Relaxed structures from a DFT study of these cases:
- the N-S pair (interstitial N and S off-centre on a vacant Al site) in Al (Fm-3m); 108-site supercell
- interstitial N in Al (Fm-3m); 108-site supercell
- S off-centre on a vacant Al site in Al (Fm-3m); 108-site supercell

They can include metastable forms, forms that only their symmetry keeps from distorting, and reference structures, such as a clean host or a free molecule. Many lattices were held, and may come from another functional. Learned potentials proposed many of the starting structures, and made any amorphous part.

A supercell with interstitial N and S in place of Al (107 Al, 1 N and 1 S atoms), relaxed in r2SCAN:
109
Lattice="0 0 11.9621 11.9621 0 0 0 11.9621 0" pbc="T T T"
Al 7.983 0.004 0.005
Al 6.054 2.01 0.006
Al 9.963 1.994 0.005
Al 1.831 2.157 0.011
Al 3.989 4.029 0.008
Al 7.991 4.003 0.013
Al 11.892 4.058 0.012
Al 1.993 5.986 0.005
Al 5.99 5.992 0.011
Al 9.945 6.004 0.003
Al 3.983 7.966 0.005
Al 7.959 7.99 0.002
Al 11.947 7.958 0.013
Al 1.978 9.895 0.006
Al 5.959 9.991 0.009
Al 9.958 9.96 0.011
Al 11.921 11.96 0.008
S 3.47 0.517 0.2
Al 8.004 2.003 2.01
Al 11.951 1.984 2.004
Al 4.043 2.055 2.023
Al 2.003 3.999 2.004
Al 6.003 4.01 2.004
Al 9.959 3.991 2.01
Al 3.994 5.989 2.006
Al 7.988 5.995 2.005
Al 11.958 5.991 2.01
Al 1.984 7.945 2.01
Al 5.987 7.964 1.999
Al 9.955 7.962 2.005
Al 3.996 9.928 2.004
Al 11.939 9.947 2.004
Al 7.986 9.962 1.999
Al 1.933 11.907 2.023
Al 6.022 11.953 2.004
Al 9.961 11.956 2.006
Al 3.988 0 3.944
Al 2.007 1.981 3.94
Al 6.005 2.003 3.992
Al 9.957 2.004 3.986
Al 3.991 4.012 3.997
Al 7.984 4 4.004
Al 11.959 3.991 3.977
Al 1.983 5.993 3.986
Al 5.99 5.992 3.994
Al 9.965 5.984 3.993
Al 3.991 7.965 3.977
Al 7.986 7.964 3.994
Al 11.95 7.966 4.004
Al 1.984 9.945 3.992
Al 6.001 9.948 3.999
Al 9.958 9.96 3.994
Al 7.985 11.958 3.977
Al 11.938 11.959 3.997
Al 3.991 1.986 5.939
Al 2.001 11.959 5.939
Al 5.997 -0.001 5.968
Al 7.997 1.993 5.979
Al 11.957 1.996 5.975
Al 1.992 3.992 5.975
Al 6.001 3.996 5.98
Al 9.967 3.999 5.968
Al 3.989 5.988 5.98
Al 7.981 5.989 5.977
Al 11.951 5.983 5.968
Al 1.994 7.953 5.979
Al 5.991 7.962 5.971
Al 9.961 7.968 5.977
Al 11.954 9.949 5.98
Al 3.988 9.953 5.968
Al 7.988 9.958 5.971
Al 9.962 11.96 5.98
Al 1.957 2.03 7.936
Al 4.051 11.898 7.933
Al 6.04 2.008 7.958
Al 9.956 1.997 7.961
Al 3.998 4.03 7.968
Al 7.997 4 7.962
Al 11.96 3.99 7.979
Al 1.99 5.993 7.961
Al 5.99 5.996 7.971
Al 9.958 5.992 7.959
Al 3.989 7.96 7.972
Al 7.991 7.958 7.961
Al 11.95 7.952 7.962
Al 1.98 9.91 7.958
Al 5.998 9.951 7.969
Al 9.953 9.959 7.971
Al 7.99 11.96 7.972
Al 11.919 11.952 7.968
N 3.007 0.981 9.083
Al 8.017 2.004 9.963
Al 11.913 1.989 9.968
Al 4.133 2.105 10.024
Al 1.999 4.037 9.968
Al 6.026 4.036 9.961
Al 9.955 3.995 9.955
Al 3.991 5.995 9.969
Al 7.993 5.998 9.97
Al 11.954 5.995 9.955
Al 1.984 7.933 9.963
Al 5.988 7.962 9.965
Al 9.951 7.957 9.97
Al 3.989 9.898 9.972
Al 11.913 9.924 9.961
Al 7.987 9.961 9.965
Al 1.882 11.817 10.024
Al 6.051 11.961 9.972
Al 9.955 11.958 9.969

A supercell with interstitial N and S in place of Al (107 Al, 1 N and 1 S atoms), relaxed in r2SCAN:
109
Lattice="0 0 11.9621 11.9621 0 0 0 11.9621 0" pbc="T T T"
Al 9.966 1.992 0.011
Al 7.977 3.995 0.007
Al 11.936 4.001 0.013
Al 1.957 6.022 0.02
Al 9.966 5.985 0.003
Al 3.982 7.947 0
Al 7.963 7.962 0.003
Al 11.949 7.974 0.009
Al 5.99 9.95 0.014
Al 9.949 9.943 0.014
Al 1.994 9.951 0.023
Al 11.91 11.92 0.032
Al 7.997 11.951 0.013
Al 1.875 1.886 0.128
Al 6.06 1.958 0.052
Al 4.004 11.93 0.062
Al 4.002 1.967 2.03
Al 8.003 1.993 2.019
Al 11.932 1.986 2.032
Al 1.957 4.007 2.035
Al 5.966 3.983 1.974
Al 9.966 3.99 1.997
Al 3.976 5.965 1.977
Al 7.975 5.985 1.998
Al 11.933 5.995 2.008
Al 1.982 7.978 2.01
Al 5.98 7.971 1.993
Al 9.951 7.973 2.002
Al 11.945 9.942 2.021
Al 3.986 9.959 2.009
Al 7.98 9.956 2
Al 1.983 11.933 2.04
Al 5.999 11.937 2.018
Al 9.945 11.946 2.024
Al 1.983 1.99 3.988
Al 5.989 1.987 3.991
Al 9.953 1.992 3.995
Al 3.982 3.987 3.96
Al 7.963 3.991 3.974
Al 11.949 3.996 3.986
Al 1.982 5.997 3.991
Al 5.98 5.981 3.984
Al 9.951 5.99 3.985
Al 3.992 7.957 3.97
Al 7.981 7.972 3.985
Al 11.947 7.985 3.997
Al 1.992 9.957 4.001
Al 5.996 9.951 3.985
Al 9.962 9.957 3.999
Al 7.99 11.944 3.994
Al 3.987 11.959 3.982
Al 11.947 11.953 3.999
Al 3.994 2.011 5.946
Al 1.987 0.004 5.956
Al 8.002 1.99 5.962
Al 11.956 1.992 5.972
Al 1.994 4.01 5.964
Al 5.99 4.001 5.962
Al 9.949 4.002 5.956
Al 3.986 5.996 5.972
Al 7.98 5.987 5.969
Al 11.945 6.008 5.955
Al 1.992 7.988 5.97
Al 5.996 7.972 5.964
Al 9.962 7.986 5.97
Al 3.988 9.961 5.974
Al 7.987 9.954 5.966
Al 11.949 9.968 5.981
Al 5.999 11.959 5.962
Al 9.968 11.958 5.981
Al 6.07 1.998 7.922
Al 1.933 2.099 7.924
Al 4.004 4.049 7.943
Al 11.91 4.019 7.933
Al 1.983 6.028 7.946
Al 5.999 6.005 7.95
Al 4.043 11.913 7.926
Al 11.936 0.008 7.983
Al 9.961 1.994 7.973
Al 7.997 4 7.964
Al 9.945 6.012 7.959
Al 3.987 7.969 7.972
Al 7.99 7.981 7.956
Al 11.947 7.986 7.966
Al 1.987 9.943 7.979
Al 5.999 9.95 7.971
Al 9.968 9.968 7.971
Al 8.006 11.947 7.96
N 3 1.056 9.031
Al 6.06 4.04 9.932
Al 1.875 4.116 9.861
Al 4.002 6.017 9.941
Al 4.298 1.976 9.951
Al 8.006 1.991 9.966
Al 11.93 2.019 9.994
Al 9.966 3.998 9.967
Al 8.003 6.006 9.968
Al 11.932 6.019 9.961
Al 1.983 7.976 9.965
Al 5.989 7.978 9.961
Al 9.953 7.982 9.967
Al 3.994 9.933 9.986
Al 8.002 9.95 9.965
Al 11.956 9.96 9.967
Al 6.07 11.91 9.973
Al 9.961 11.961 9.969
Al 1.933 11.912 10.074
S 3.46 3.503 11.478
Al 5.966 5.961 11.958

A supercell with interstitial N and S in place of Al (107 Al, 1 N and 1 S atoms), relaxed in r2SCAN:
109
Lattice="0 0 11.9621 11.9621 0 0 0 11.9621 0" pbc="T T T"
Al 7.974 0.001 0.003
Al 5.989 1.998 0.012
Al 9.936 1.974 0.025
Al 3.996 4.012 0.025
Al 7.99 3.99 0.002
Al 2.013 6.013 0.025
Al 5.985 5.982 0.002
Al 9.981 5.969 -0.001
Al 3.987 7.975 0.003
Al 11.96 7.96 0.002
Al 1.99 9.961 0.012
Al 5.989 9.96 0.004
Al 9.967 9.964 0.002
Al 4.016 11.934 0.042
Al 11.937 11.954 0.025
Al 2.044 1.943 0.092
Al 5.991 0.002 1.998
Al 4 1.997 2.024
Al 7.966 1.992 2.001
Al 11.938 1.974 2.026
Al 2.013 4.012 2.026
Al 5.985 3.989 1.995
Al 9.981 3.986 1.981
Al 0.001 5.969 1.981
Al 4.005 5.994 2.007
Al 7.972 5.976 1.989
Al 1.995 7.984 2.001
Al 5.984 7.972 1.984
Al 9.973 7.978 1.989
Al 3.985 9.958 1.998
Al 7.978 9.966 1.984
Al 11.96 9.964 1.995
Al 1.991 11.95 2.024
Al 9.956 11.944 2.007
Al 11.959 0.001 3.988
Al 1.993 1.995 3.99
Al 5.986 1.997 3.989
Al 9.961 1.992 3.996
Al 3.987 3.991 3.988
Al 7.985 3.982 3.977
Al 11.96 3.99 3.972
Al 1.995 5.989 3.996
Al 5.984 5.972 3.984
Al 9.973 5.976 3.99
Al 0.006 7.964 3.977
Al 3.991 7.974 3.986
Al 7.978 7.972 3.985
Al 1.99 9.963 3.989
Al 5.985 9.965 3.978
Al 9.978 9.966 3.984
Al 3.995 11.954 3.978
Al 7.976 11.958 3.986
Al 3.991 2.004 5.947
Al 1.984 11.958 5.947
Al 5.995 0.004 5.968
Al 9.964 0.002 5.971
Al 7.973 1.997 5.976
Al 11.95 1.998 5.974
Al 1.99 3.999 5.974
Al 5.989 3.992 5.973
Al 9.967 3.989 5.977
Al 3.985 5.985 5.971
Al 7.978 5.972 5.978
Al 11.96 5.982 5.977
Al 1.99 7.976 5.976
Al 5.985 7.965 5.978
Al 9.978 7.972 5.978
Al 3.983 9.955 5.968
Al 7.984 9.965 5.978
Al 11.958 9.96 5.973
Al 1.912 2.075 7.939
Al 4.016 4.03 7.947
Al 4.065 11.884 7.897
Al 11.92 11.934 7.947
Al 6.015 2.004 7.971
Al 9.938 1.997 7.963
Al 7.974 3.991 7.975
Al 11.937 4.012 7.966
Al 1.991 6.011 7.963
Al 5.991 5.985 7.977
Al 9.956 5.994 7.957
Al 3.995 7.965 7.967
Al 7.976 7.974 7.971
Al 11.959 7.975 7.975
Al 1.984 9.935 7.971
Al 5.995 9.955 7.979
Al 9.964 9.958 7.977
Al 7.984 11.954 7.967
N 3.003 0.984 8.959
Al 11.87 1.943 9.918
Al 9.936 4.012 9.949
Al 2.044 4.079 9.918
Al 11.938 6.013 9.949
Al 7.972 1.995 9.969
Al 4.023 2.075 10.05
Al 5.989 3.999 9.972
Al 4 6.011 9.971
Al 7.966 5.989 9.967
Al 1.993 7.977 9.969
Al 5.986 7.976 9.972
Al 9.961 7.984 9.967
Al 3.991 9.935 9.978
Al 7.973 9.963 9.972
Al 11.95 9.961 9.972
Al 1.912 11.927 10.05
Al 9.938 11.95 9.971
Al 6.015 11.958 9.978
S 0.381 3.607 11.582
Al 7.985 7.964 11.957

A supercell with S in place of Al (107 Al and 1 S atoms), relaxed in r2SCAN:
108
Lattice="0 0 11.9621 11.9621 0 0 0 11.9621 0" pbc="T T T"
Al 3.979 0.007 0.007
Al 11.95 0 0
Al 1.994 1.994 -0.001
Al 5.961 2.021 0.021
Al 3.989 3.989 0.001
Al 7.975 3.975 0
Al 1.99 5.977 0.004
Al 5.984 5.983 0.003
Al 9.968 5.981 -0.001
Al 0.002 7.976 0.001
Al 3.963 7.95 0.008
Al 7.982 7.966 0.007
Al 9.996 9.948 0.021
Al 1.996 9.971 0.003
Al 5.909 9.896 0.055
Al 1.994 -0.001 1.994
Al 5.961 0.021 2.021
Al 3.973 2.004 2.004
Al 7.972 1.977 1.977
Al 11.96 1.988 1.988
Al 1.99 3.983 1.988
Al 5.977 3.998 1.999
Al 9.963 3.986 1.988
Al 3.99 5.975 1.998
Al 7.974 5.981 1.994
Al 11.958 5.977 1.988
Al 1.987 7.977 1.998
Al 5.979 7.967 2.011
Al 9.979 7.96 2.004
Al 7.996 9.948 2.021
Al 0.011 9.964 1.999
Al 3.98 9.967 2.011
Al 9.952 11.96 1.977
Al 3.989 0.001 3.989
Al 7.975 0 3.975
Al 1.99 1.988 3.983
Al 5.977 1.999 3.998
Al 9.963 1.988 3.986
Al 3.988 3.992 3.992
Al 7.973 3.975 3.975
Al 11.959 3.984 3.984
Al 1.994 5.981 3.981
Al 5.986 5.981 3.992
Al 9.963 5.977 3.983
Al 0.005 7.975 3.992
Al 3.986 7.973 3.989
Al 7.975 7.976 3.989
Al 1.993 9.973 3.992
Al 5.977 9.965 3.999
Al 9.974 9.964 3.998
Al 11.95 11.96 3.975
Al 1.99 0.004 5.977
Al 5.984 0.003 5.983
Al 9.968 -0.001 5.981
Al 3.99 1.998 5.975
Al 7.974 1.994 5.981
Al 11.958 1.988 5.977
Al 1.994 3.981 5.981
Al 5.986 3.992 5.981
Al 9.963 3.983 5.977
Al 3.992 5.987 5.987
Al 7.978 5.977 5.977
Al 11.956 5.981 5.981
Al 2 7.98 5.987
Al 5.983 7.98 5.983
Al 9.972 7.977 5.975
Al 0.005 9.973 5.981
Al 3.993 9.971 5.983
Al 7.977 9.971 5.983
Al 0.002 0.001 7.976
Al 3.963 0.008 7.95
Al 7.982 0.007 7.966
Al 1.987 1.998 7.977
Al 5.979 2.011 7.967
Al 9.979 2.004 7.96
Al 0.005 3.992 7.975
Al 3.986 3.989 7.973
Al 7.975 3.989 7.976
Al 2 5.987 7.98
Al 5.983 5.983 7.98
Al 9.972 5.975 7.977
Al 0.002 7.973 7.973
Al 4.005 7.992 7.992
Al 7.983 7.95 7.95
Al 1.996 9.971 7.98
Al 5.994 9.981 7.992
Al 9.985 9.967 7.967
Al 9.996 0.021 9.948
Al 5.909 0.055 9.896
Al 7.996 2.021 9.948
Al 8.029 9.896 9.896
Al 1.996 0.003 9.971
Al 0.011 1.999 9.964
Al 3.98 2.011 9.967
Al 1.993 3.992 9.973
Al 5.977 3.999 9.965
Al 9.974 3.998 9.964
Al 0.005 5.981 9.973
Al 3.993 5.983 9.971
Al 7.977 5.983 9.971
Al 1.996 7.98 9.971
Al 5.994 7.992 9.981
Al 9.985 7.967 9.967
Al 0.012 9.965 9.965
Al 4.004 9.981 9.981
S 7.555 11.542 11.542
Al 9.952 1.977 11.96
Al 11.95 3.975 11.96

A supercell with interstitial N and S in place of Al (107 Al, 1 N and 1 S atoms), relaxed in r2SCAN with forces of up to 0.16 eV/Å left:
109
Lattice="0 0 11.9621 11.9621 0 0 0 11.9621 0" pbc="T T T"
Al 9.956 2.017 0.015
Al 3.991 4.038 0.033
Al 11.932 4.021 0.031
Al 1.998 6.01 0.007
Al 11.895 0.063 0.067
Al 1.988 2.038 0.059
Al 6.061 2.002 0.056
Al 2.059 9.908 0.055
Al 4.037 11.949 0.064
Al 2.001 0.004 1.997
Al 9.949 0 2.013
Al 4.006 2.008 2
Al 7.986 2.002 2.006
Al 11.948 2.017 2.007
Al 1.992 4.005 1.991
Al 5.993 4.006 2
Al 9.956 4.005 2.006
Al 0.004 5.999 1.987
Al 3.995 5.995 2.002
Al 7.977 5.992 1.991
Al 2.002 7.962 2.019
Al 5.985 7.969 1.998
Al 9.991 7.996 1.971
Al 4.011 9.945 2.007
Al 0.02 9.983 1.964
Al 7.979 9.97 1.982
Al 5.998 11.956 1.996
Al 1.981 1.996 3.948
Al 5.99 1.991 3.971
Al 9.956 2.002 3.976
Al 0.005 4.007 3.982
Al 3.988 3.996 3.965
Al 7.963 3.993 3.999
Al 2.003 5.982 3.999
Al 5.978 5.978 4.001
Al 9.972 5.992 3.986
Al 0.006 7.984 3.986
Al 3.996 7.967 4.01
Al 7.979 7.977 3.983
Al 2.004 9.965 3.984
Al 5.993 9.966 3.992
Al 9.98 9.97 3.983
Al 3.996 11.941 3.95
Al 0.003 11.958 3.971
Al 7.969 11.961 3.993
Al 3.989 1.971 5.86
Al 11.906 2.002 5.901
Al 1.988 0.001 5.951
Al 5.962 0.016 6
Al 7.992 1.991 5.972
Al 5.94 3.946 6.022
Al 2.003 3.959 5.977
Al 9.962 4.006 5.969
Al 3.985 5.949 6.007
Al 0.015 5.979 5.979
Al 7.961 5.978 5.984
Al 2.003 7.973 5.986
Al 5.982 7.964 5.98
Al 9.964 7.969 5.977
Al 0.003 9.961 5.964
Al 4.003 9.967 5.967
Al 7.97 9.966 5.969
Al 9.966 11.956 5.964
Al 1.697 1.984 7.912
Al 2.034 9.981 7.939
Al 11.898 11.949 7.925
Al 3.99 0.065 7.972
Al 6.102 1.971 7.973
Al 9.962 2.008 7.956
Al 3.935 3.736 8.027
Al 7.997 3.996 7.974
Al 11.929 4.038 7.971
Al 2.011 5.939 7.977
Al 5.955 5.949 7.977
Al 9.96 5.995 7.967
Al 0.018 7.967 7.954
Al 3.997 7.952 7.965
Al 7.952 7.967 7.967
Al 9.955 9.945 7.951
Al 5.995 9.967 7.959
Al 8.012 11.941 7.966
N 3.416 1.82 8.547
Al 2.015 7.972 9.947
Al 11.907 9.908 9.903
Al 4.023 9.981 9.928
Al 6.011 0.001 9.974
Al 9.965 0.004 9.961
Al 8.014 1.996 9.981
Al 11.903 2.038 9.974
Al 1.915 4.036 10.047
Al 5.985 3.959 9.959
Al 9.971 4.005 9.97
Al 3.985 5.939 9.951
Al 7.963 5.982 9.959
Al 11.955 6.01 9.965
Al 5.976 7.973 9.959
Al 9.943 7.962 9.96
Al 7.978 9.965 9.958
Al 4.05 1.984 10.265
S 1.587 11.573 10.376
Al 5.983 5.979 11.947
Al 0.022 8.008 11.94
Al 4.009 7.967 11.944
Al 9.998 9.983 11.942
Al 7.98 4.007 11.957
Al 9.976 5.999 11.958
Al 7.976 7.984 11.956
Al 5.998 9.961 11.959
Al 7.991 11.958 11.96
